Relaxed point defects in Ir3B2 (Fdd2)

Each is one defect in a periodic cell, named by the atoms that it adds and removes. Nearby atoms may have rearranged, and its site needn't be the most stable one. Unless it was free, the lattice is the bulk crystal's, which may come from another functional.

As in place of one B atom (AsB31Ir48), relaxed in r2SCAN:
80
Lattice="-10.112 0 0 5.056 6.0423 -7.7756 -5.056 -6.0423 -7.7756" pbc="T T T"
Ir -5.058 0 -13.599
Ir -2.594 -0.995 -12.657
B -6.729 -0.949 -12.654
Ir -7.541 1.022 -12.71
B -3.409 0.97 -12.639
B -9.25 -2.053 -11.653
Ir -5.124 -2.012 -11.692
Ir -5.011 2.028 -11.672
Ir -10.12 -0.021 -11.621
B -0.903 2.025 -11.582
Ir -12.624 -3.023 -10.695
Ir -7.658 -0.969 -10.74
B -1.671 -0.972 -10.7
B -8.437 1.012 -10.738
Ir -2.498 0.996 -10.716
Ir 2.509 3.068 -10.706
Ir -4.984 -4.02 -9.757
B -4.179 -2.039 -9.773
B -10.957 -4.001 -9.71
Ir -10.181 -2.033 -9.723
Ir -5.074 0.018 -9.733
Ir 0.069 1.997 -9.684
B -5.941 2.064 -9.731
Ir -5.102 4.011 -9.725
B 0.888 3.962 -9.648
B -8.434 -5.08 -8.782
Ir -12.577 -5.05 -8.773
Ir -7.589 -3.01 -8.772
B -6.748 -0.957 -8.788
Ir -2.6 -0.992 -8.79
Ir -7.531 1.016 -8.784
B -3.421 0.976 -8.755
Ir 2.477 5.046 -8.759
B -1.666 5.065 -8.752
Ir -2.529 3.016 -8.749
Ir -5.168 -2.058 -7.895
Ir -9.989 -4.026 -7.788
B -5.954 -4.037 -7.838
B -9.223 -2.039 -7.797
Ir -10.1 -0.005 -7.767
Ir -5.019 2.034 -7.793
B -0.885 2.049 -7.756
B -4.185 3.979 -7.773
Ir -0.077 4.016 -7.766
Ir -5.06 6.031 -7.77
Ir -12.441 -3.075 -6.956
B -13.526 -5.069 -6.831
Ir -7.55 -5.049 -6.829
Ir -7.632 -0.979 -6.836
B -1.618 -0.948 -6.847
B -8.447 0.979 -6.815
Ir -2.488 0.993 -6.828
Ir 2.511 3.026 -6.81
Ir -2.592 5.041 -6.83
B 3.384 5.071 -6.805
Ir -5.139 -4.184 -5.81
B -10.922 -3.991 -5.834
As -4.103 -2.102 -5.801
Ir -10.095 -2.021 -5.845
Ir -5.092 0.101 -5.791
Ir 0.058 2.022 -5.842
B -5.947 2.105 -5.819
Ir -5.115 4.03 -5.84
B 0.867 3.988 -5.831
Ir -7.608 -3.011 -4.869
B -6.738 -0.976 -4.872
Ir -7.522 1.002 -4.879
B -3.364 0.986 -4.865
Ir -2.528 3.031 -4.857
Ir -2.366 -0.907 -4.831
B -9.24 -2.058 -3.877
Ir -10.049 0.009 -3.883
Ir -4.991 2.029 -3.892
B -0.861 2.059 -3.898
Ir -5.216 -2.045 -3.751
Ir -7.644 -1.001 -2.928
B -1.588 -0.931 -2.858
B -8.417 0.986 -2.919
Ir -2.459 1.011 -2.932
Ir -5.063 -0.004 -1.923
